Relaxed surfaces of GeTi7Nb8Sb8O48 (P1)

Miller indices refer to the conventional cell with roughly a = 10.3 Å, b = 10.1 Å, c = 11.0 Å, alpha = 116.2°, beta = 117.7°, gamma = 65.1°. A slab's termination, or an adsorbate's site, needn't be the most stable one. Unless it was free, the lattice is the bulk crystal's, which may come from another functional.

A (1-10) slab (2 Ge, 16 Nb, 96 O, 16 Sb and 14 Ti atoms), relaxed in r2SCAN with the first 56 atoms held:
144
Lattice="11.0051 0 0 -1.715 14.5557 0 0 0 25.0914" pbc="T T F"
O 9.855 0.827 10.632
O 6.672 4.474 10.617
O 3.485 8.078 10.624
O 0.313 11.759 10.639
Nb 4.365 9.864 10.694
Nb 10.631 2.64 10.791
Nb 7.466 6.286 10.776
Nb 1.112 13.562 10.771
Sb 3.516 2.616 11.153
Sb 0.351 6.248 11.196
Sb 8.189 9.895 11.207
Sb 4.981 13.507 11.196
Ti 7.128 2.832 11.562
Ti 3.976 6.475 11.561
Ti 0.862 10.125 11.557
Ti 8.587 13.754 11.577
O 9.056 3.33 11.686
O 5.889 6.95 11.697
O 2.723 10.585 11.671
O -0.46 14.302 11.778
O 5.269 2.332 12.075
O 2.125 5.965 12.078
O -1.04 9.605 12.078
O 6.769 13.264 12.084
O 0.736 2.289 12.198
O 8.595 5.969 12.159
O 5.429 9.591 12.15
O 2.234 13.248 12.155
O 7.643 1.414 12.893
O 4.455 5.055 12.919
O 1.283 8.678 12.903
O 9.107 12.333 12.903
O 3.027 1.402 13.012
O -0.078 5.042 12.99
O 7.755 8.686 12.996
O 4.57 12.322 12.993
O 10.375 0.416 13.383
Ge 1.236 0.859 13.398
O 7.161 4.062 13.375
O 3.987 7.698 13.376
O 0.811 11.329 13.371
Ti 9.084 4.539 13.5
Ti 5.909 8.195 13.504
Ti 2.724 11.797 13.493
Sb 9.553 8.437 13.848
Sb 4.814 1.127 13.881
Sb 1.707 4.77 13.867
Sb 6.337 12.04 13.888
Nb 8.767 1.093 14.283
Nb 5.593 4.737 14.293
Nb 2.416 8.367 14.284
Nb -0.759 12.048 14.282
O 9.554 2.91 14.42
O 3.199 10.191 14.45
O -0.002 13.873 14.4
O 6.367 6.565 14.46
O 7.493 1.45 7.295
O 4.282 5.039 7.304
O 1.233 8.693 7.267
O 8.974 12.384 7.313
O 2.607 1.265 7.388
O -0.571 4.904 7.384
O 7.135 8.461 7.363
O 4.072 12.223 7.376
O 10.223 0.733 7.749
O 7.041 4.354 7.739
O 3.963 7.958 7.751
O 0.695 11.64 7.765
Ti 0.978 0.828 8.212
Ti 8.802 4.469 8.198
Ge 5.631 8.071 8.229
Ti 2.462 11.738 8.204
Sb 4.343 1.091 8.269
Sb 1.159 4.718 8.282
Sb 8.903 8.353 8.274
Sb 5.812 12.035 8.252
Nb 8.498 1.087 8.638
Nb 5.317 4.717 8.631
Nb 2.186 8.334 8.644
Nb -1.035 11.985 8.652
O 9.306 2.947 9.041
O 6.114 6.577 9.01
O 3.008 10.203 9.002
O 1.394 6.533 9.133
O 9.177 10.173 9.115
O 6.031 13.823 9.13
O -0.235 13.863 9.062
O 4.555 2.892 9.156
O 8.777 5.884 9.31
O 5.671 9.454 9.326
O 0.958 2.21 9.352
O 2.44 13.115 9.358
O 0.959 9.033 10.135
O 3.528 0.846 10.177
O 7.266 1.737 10.172
O 0.343 4.49 10.196
O 4.094 5.356 10.183
O 8.152 8.141 10.182
O 5.026 11.751 10.174
O 8.762 12.655 10.192
O 1.151 1.99 14.823
O 4.893 2.887 14.873
O 8.958 5.645 14.874
O 1.717 6.534 14.868
O 5.777 9.305 14.873
O 9.538 10.176 14.856
O 2.583 12.926 14.858
O 6.347 13.799 14.859
O 7.477 1.506 15.724
O 4.283 5.157 15.746
O 1.096 8.813 15.722
O 8.918 12.427 15.726
O 3.869 0.848 15.912
O 0.702 4.485 15.874
O 8.504 8.12 15.917
O 5.311 11.764 15.889
O 10.12 0.761 16.006
O 6.948 4.439 16.03
O 3.76 8.083 16.033
O 0.572 11.737 16.008
Nb 0.023 2.607 16.317
Nb 7.739 6.307 16.424
Nb 4.542 9.95 16.426
Nb 1.371 13.599 16.417
Sb 4.13 2.655 16.812
Sb 0.892 6.275 16.777
Sb 8.711 9.935 16.763
Ti 1.065 10.206 16.85
Sb 5.525 13.585 16.77
Ti 7.508 2.918 16.854
Ti 4.259 6.554 16.871
Ti 8.892 13.818 16.866
O 9.265 2.986 17.251
O 6.02 6.656 17.333
O 2.829 10.307 17.322
O -0.343 13.918 17.319
O 1.027 2.276 17.674
O 5.868 2.453 17.678
O 2.621 6.115 17.677
O -0.561 9.775 17.664
O 2.393 13.225 17.742
O 7.247 13.384 17.667
O 8.753 5.928 17.756
O 5.565 9.596 17.757

A (110) slab (2 Ge, 16 Nb, 96 O, 16 Sb and 14 Ti atoms), relaxed in r2SCAN with the first 56 atoms held:
144
Lattice="11.0051 0 0 0.3877 11.0061 0 0 0 28.6753" pbc="T T F"
Nb 10.531 0.93 11.821
Sb 3.35 1.443 11.793
Nb 10.631 6.53 11.768
Sb 3.516 6.892 11.794
O 5.126 2.312 12.088
O 0.59 2.384 12.103
O 5.269 7.812 12.083
O 0.736 7.935 12.127
O 0.92 5.108 12.387
O 1.105 10.568 12.443
O 7.109 0.415 12.701
O 7.284 5.93 12.693
O 7.449 3.132 13.02
O 2.916 3.225 13.013
O 7.643 8.624 13.007
O 3.027 8.743 13.019
Sb 4.714 4.075 13.268
Nb 8.582 4.511 13.34
Sb 4.814 9.611 13.3
Nb 8.767 10.013 13.336
Ti 1.07 3.729 13.507
O 3.341 0.486 13.58
O 9.651 0.849 13.607
O 3.537 5.98 13.587
O 9.855 6.36 13.58
Ge 1.236 9.127 13.565
O 10.153 3.598 14.003
O 10.375 9.108 14.008
O 1.051 1.915 14.741
O 1.255 7.499 14.668
O 1.529 4.676 15.143
O 1.713 10.119 15.112
Ti 10.142 1.776 15.215
O 7.859 5.033 15.15
Ti 10.302 7.295 15.214
O 8.042 10.534 15.155
Nb 2.628 0.99 15.4
Sb 6.517 1.41 15.44
Nb 2.827 6.488 15.401
Sb 6.696 6.913 15.459
O 8.292 2.29 15.729
O 3.756 2.371 15.725
O 8.484 7.799 15.707
O 3.949 7.87 15.724
O 4.104 5.085 16.039
O 4.281 10.565 16.037
O 10.484 5.928 16.325
O 10.277 0.412 16.354
O 10.621 3.126 16.643
O 10.822 8.612 16.643
O 6.088 3.196 16.657
O 6.285 8.702 16.654
Sb 7.873 4.072 16.934
Sb 8.052 9.595 16.942
Nb 0.956 9.99 16.937
Nb 0.754 4.498 16.97
O 5.455 1.623 7.356
O 5.654 7.119 7.356
O 1.282 5.062 7.695
O 1.479 10.559 7.693
Sb 0.17 1.298 7.982
O 1.971 2.237 8.017
Sb 0.365 6.809 7.973
O 2.169 7.738 8.014
O 6.146 4.662 8.08
O 6.331 10.173 8.092
Ti 3.795 1.713 8.204
Ti 3.997 7.215 8.204
Nb 7.038 0.951 8.304
Nb 7.243 6.451 8.302
O 8.187 2.377 8.433
O 8.382 7.884 8.422
O 8.851 10.627 8.648
O 8.658 5.121 8.657
O 3.696 0.234 9.109
O 3.899 5.734 9.109
O 10.667 3.249 9.29
O 10.853 8.749 9.291
Sb 1.423 4.2 9.433
Sb 1.619 9.695 9.431
O 4.204 2.959 9.479
O 4.394 8.462 9.478
Nb 5.402 4.396 9.711
Nb 5.582 9.906 9.726
Ti 8.91 3.697 9.768
Ti 9.091 9.209 9.754
O 0.193 0.534 9.902
O 0.38 6.056 9.9
O 6.338 0.901 10.015
O 6.528 6.401 10.007
O 6.962 3.587 10.437
O 7.144 9.088 10.434
O 8.879 1.89 11.081
O 9.046 7.406 11.058
O 9.33 4.665 11.499
O 4.66 5.056 11.524
O 9.518 10.142 11.506
O 4.847 10.56 11.533
Ti 7.065 1.844 11.645
Ti 7.159 7.359 11.664
Ti 4.218 3.642 17.069
Ti 4.406 9.144 17.091
O 6.536 0.455 17.209
O 1.871 0.835 17.232
O 6.723 5.962 17.203
O 2.06 6.363 17.231
O 2.334 3.602 17.678
O 2.534 9.093 17.681
O 4.242 1.926 18.307
O 4.45 7.41 18.313
O 4.872 4.592 18.73
O 5.059 10.109 18.727
O 10.966 4.966 18.85
O 11.217 10.434 18.84
Nb 5.819 1.126 19.022
Ti 2.293 1.81 18.997
Nb 6.047 6.596 19.041
Ti 2.526 7.306 18.982
Sb 9.805 1.209 19.239
O 7.02 2.555 19.241
Sb 9.977 6.859 19.283
O 7.202 8.07 19.263
O 0.519 2.231 19.423
O 0.755 7.763 19.463
O 7.531 5.306 19.553
O 7.707 10.786 19.623
O 2.545 0.385 20.095
O 2.766 5.867 20.072
O 3.017 3.131 20.334
O 3.223 8.629 20.325
Ge 7.383 3.825 20.442
Nb 4.183 4.548 20.431
Nb 4.363 10.065 20.436
Ti 7.607 9.313 20.539
O 5.069 0.846 20.648
O 5.272 6.314 20.667
O 9.435 8.783 20.721
Sb 10.879 4.238 20.784
Sb 11.244 9.69 20.785
O 9.038 3.337 20.85
O 9.939 0.439 21.023
O 10.088 6.02 21.044
O 5.846 3.821 21.31
O 5.949 9.399 21.385

A (011) slab (2 Ge, 16 Nb, 96 O, 16 Sb and 14 Ti atoms), relaxed in r2SCAN with the first 66 atoms held:
144
Lattice="10.3512 0 0 0.9345 15.264 0 0 0 28.4259" pbc="T T F"
Nb 8.163 8.294 11.635
Ti 2.975 5.539 11.776
O 4.823 6.721 11.754
O 2.654 2.118 11.988
Sb 6.09 14.633 11.991
O 2.035 7.245 12.114
O 0.84 9.514 12.132
Sb 7.165 2.113 12.245
O 10.596 14.637 12.232
O 8.422 10.031 12.489
Ti 10.212 11.27 12.472
Nb 5.045 8.471 12.569
O 1.361 12.228 12.644
O 10.258 2.462 12.684
O 9.524 7.324 12.818
O 7.832 15.243 12.802
O 6.183 4.766 12.969
O 5.668 10.346 12.963
O 8.957 12.556 13.146
Nb 1.968 14.091 13.05
Ti 7.132 11.35 13.188
Sb 9.283 5.208 13.347
O 6.781 7.934 13.368
O 4.019 0.043 13.507
O 6.164 13.052 13.506
O 3.403 5.15 13.632
Sb 0.917 7.951 13.622
Ti 3.093 1.728 13.832
O 1.239 0.584 13.899
O 4.522 2.753 14.045
O 4.006 8.324 14.047
Nb 9.218 14.391 14.006
O 0.672 5.774 14.184
O 3.307 13.128 14.228
O 8.897 0.904 14.383
Nb 5.145 4.633 14.449
O 10.322 10.591 14.371
Ge 10.397 1.942 14.54
O 1.684 3.029 14.537
Sb 3.03 10.997 14.775
O 10.928 13.732 14.788
O 9.382 3.527 14.873
O 8.174 5.831 14.89
O 7.536 10.973 15.037
Sb 5.061 13.705 15.043
Ti 7.224 7.551 15.226
O 5.377 6.374 15.268
Nb 2.006 4.832 15.36
O 8.669 8.561 15.424
O 8.14 14.148 15.457
O 6.488 3.667 15.613
O 4.79 11.582 15.592
O 3.149 1.136 15.754
O 2.61 6.695 15.774
Nb 9.278 10.449 15.847
O 5.906 8.881 15.913
Ti 4.075 7.699 15.967
Sb 6.201 1.544 16.175
O 3.724 4.274 16.165
O 3.129 9.405 16.295
O 1.932 11.664 16.31
O 0.379 1.538 16.365
Sb 8.278 4.212 16.402
Ti 0.981 13.38 16.632
O 9.499 12.186 16.669
Nb 6.133 10.611 16.757
O 1.605 11.935 7.31
Sb 4.836 12.242 7.742
O 9.306 11.797 8.282
O 6.576 12.623 8.606
O 5.112 2.72 8.752
Nb 0.754 12.006 8.806
O 4.514 10.708 8.886
O 3.661 13.361 8.892
Sb 8.152 2.971 9.273
O 1.021 13.854 9.452
O 2.267 2.981 9.607
O 3.415 0.598 9.704
Nb 8.092 12.438 9.748
O 1.824 10.67 9.85
Ti 2.97 14.801 9.788
O 9.826 3.529 10.037
O 8.708 14.185 9.953
Nb 4.038 2.491 10.093
O 0.556 0.902 10.183
O 9.514 8.521 10.302
Sb 1.191 8.609 10.418
Ti 10.297 15.057 10.486
O 8.204 1.4 10.575
Sb 3.723 11.068 10.638
O 7.008 3.7 10.697
O 9.769 11.68 10.717
O 4.23 4.48 10.823
O 6.547 8.762 10.97
Nb 0.953 2.792 11.083
O 7.529 6.351 11.085
Ti 6.089 5.391 11.24
O 3.751 9.243 11.272
O 7.138 12.04 11.275
O 5.406 1.57 11.458
O 1.482 4.646 11.532
O 3.046 14.236 11.557
O 0.86 4.665 16.799
O 2.468 14.258 16.858
O 7.968 2.065 16.955
O 7.212 6.809 17.067
O 10.614 9.54 17.115
Ti 8.234 13.551 17.195
Nb 2.077 0.87 17.323
O 6.829 12.464 17.262
O 7.837 10.077 17.546
O 10.056 14.444 17.553
O 4.54 7.297 17.718
Sb 10.43 7.504 17.706
O 7.274 15.148 17.737
O 5.157 2.203 17.823
Sb 2.11 10.066 17.887
Ti 4.019 3.951 17.957
O 2.409 2.733 18.193
O 5.051 10.406 18.247
Nb 9.346 1.197 18.319
O 5.603 4.696 18.27
O 3.514 0.094 18.393
O 1.858 8.027 18.431
Ti 1.066 4.12 18.551
Nb 6.298 6.476 18.677
O 0.734 0.643 18.776
O 10.023 3.075 18.772
O 2.878 5.102 18.851
Sb 5.189 0.677 19.142
O 10.592 5.775 19.202
O 9.448 8.171 19.395
O 6.616 8.285 19.389
Ti 8.282 9.929 19.422
O 8.265 0.937 19.641
O 9.424 11.079 19.643
O 7.809 5.829 19.694
Nb 3.261 7.068 19.779
Ge 5.462 9.553 19.793
O 4.929 6.375 20.186
O 3.901 8.958 20.228
O 6.74 10.571 20.421
Sb 9.386 6.513 20.577
O 2.181 6.769 21.094

A (10-1) slab (2 Ge, 16 Nb, 96 O, 16 Sb and 14 Ti atoms), relaxed in r2SCAN with the first 74 atoms held:
144
Lattice="10.1282 0 0 0.4704 11.0242 0 0 0 31.5203" pbc="T T F"
O 4.453 10.265 11.756
O 5.213 1.599 11.889
O 5.342 7.615 12.145
O 7.118 10.307 12.098
Sb 9.522 4.061 12.218
O 6.805 5.169 12.219
Nb 5.884 3.38 12.324
O 8.241 7.576 12.294
Ge 2.873 5.144 12.45
O 7.809 2.759 12.644
O 0.182 2.373 12.979
Ti 5.537 10.897 13.208
Nb 2.071 1.748 13.282
O 10.365 8.561 13.322
Sb 8.536 1.043 13.426
O 1.682 10.967 13.388
O 1.418 5.835 13.517
O 3.142 8.505 13.498
O 2.78 3.59 13.651
O 4.002 5.838 13.837
O 3.641 0.866 14.099
O 5.432 3.537 14.071
Sb 8.339 8.312 14.152
O 5.574 9.407 14.196
O 6.557 0.788 14.256
Nb 4.713 7.605 14.31
Ti 1.684 9.452 14.333
O 6.62 6.991 14.616
O 9.11 6.612 14.94
Ti 3.923 4.172 15.241
O 8.685 1.783 15.285
Nb 0.89 6.009 15.258
O 1.48 1.758 15.447
O 10.128 4.198 15.363
Sb 7.394 5.3 15.402
O 10.275 10.069 15.491
O 1.575 7.764 15.711
O 2.802 10.1 15.84
Sb 6.657 1.535 16.109
O 3.905 2.65 16.146
O 2.442 5.095 16.077
O 4.222 7.774 16.051
O 5.348 5.057 16.236
Nb 3.037 0.829 16.273
Ti 10.124 2.681 16.3
O 4.94 0.223 16.591
O 7.9 10.871 16.921
Ti 2.711 8.402 17.221
Nb 9.793 10.241 17.23
O 7.482 6.025 17.264
O 0.273 5.981 17.42
O 8.923 8.429 17.363
Sb 6.207 9.574 17.422
O 8.601 3.265 17.462
O 10.041 0.969 17.668
O 1.126 3.315 17.808
O 2.563 1.012 18.012
Sb 5.478 5.77 18.112
O 2.702 6.89 18.148
O 1.224 9.339 18.063
O 4.165 9.305 18.242
Nb 1.832 5.061 18.251
Ti 8.941 6.897 18.288
O 3.732 4.452 18.554
O 6.22 4.064 18.889
Ti 1.019 1.609 19.175
Nb 8.082 3.337 19.209
O 6.324 10.317 19.282
O 7.268 1.606 19.351
Sb 4.489 2.75 19.352
O 7.392 7.531 19.441
O 9.147 10.242 19.44
O 8.819 5.19 19.65
O 10.05 7.548 19.784
O 5.23 7.476 7.307
O 5.658 4.079 7.541
O 8.195 6.821 7.634
Sb 3.439 7.238 7.931
O 8.467 3.69 8.051
O 7.406 9.536 8.117
Ti 6.793 7.934 8.264
Nb 8.959 5.446 8.598
O 0.688 5.503 8.605
O 3.383 5.327 8.857
Nb 5.163 4.302 9.158
O 2.713 0.109 9.336
Sb 1.889 3.973 9.333
Ti 8.088 2.559 9.476
O 3.959 2.706 9.502
O 3.967 8.257 9.518
O 5.522 0.171 9.627
O 8.099 0.788 9.597
O 6.012 5.997 9.648
O 6.91 8.315 10.118
O 6.579 3.28 10.195
Nb 7.556 10.18 10.223
Ti 4.105 0.981 10.276
O 8.54 5.897 10.304
Sb 1.077 0.1 10.355
O 9.497 3.185 10.453
O 9.384 9.526 10.583
O 1.888 9.311 11.092
O 1.624 4.404 11.27
Ti 6.774 6.675 11.278
Sb 10.18 7.934 11.413
Nb 3.701 8.42 11.358
O 2.335 1.46 11.473
O 2.892 6.73 11.52
O 4.35 4.348 11.604
O 1.076 0.038 20.046
O 9.673 2.456 19.986
O 1.58 5.352 20.068
Nb 0.596 9.328 20.152
Sb 4.277 9.876 20.164
Ge 7.218 0.093 20.296
O 2.37 2.451 20.345
O 2.49 8.536 20.481
O 5.133 8.305 20.962
O 4.59 3.681 21.095
O 5.566 0.962 21.247
Ti 9.906 5.772 21.233
Sb 2.808 6.699 21.203
Nb 6.971 7.682 21.316
O 7.479 3.524 21.365
O 7.548 9.623 21.358
O 8.06 0.761 21.859
O 8.51 6.615 21.885
O 5.965 6.069 21.968
O 10.462 9.584 21.983
O 10.114 4.072 22.053
Ti 5.986 4.293 22.078
O 1.16 6.694 22.187
Sb 2.081 2.873 22.27
Nb 8.908 2.48 22.352
O 0.591 1.48 22.667
O 3.293 1.337 22.98
Nb 5.15 1.403 22.962
Ti 7.869 10.032 23.22
O 7.292 8.397 23.337
O 5.608 3.166 23.508
Sb 1.047 10.589 23.525
O 5.966 0.039 23.903
O 8.406 2.659 23.973
O 9.405 10.472 24.231
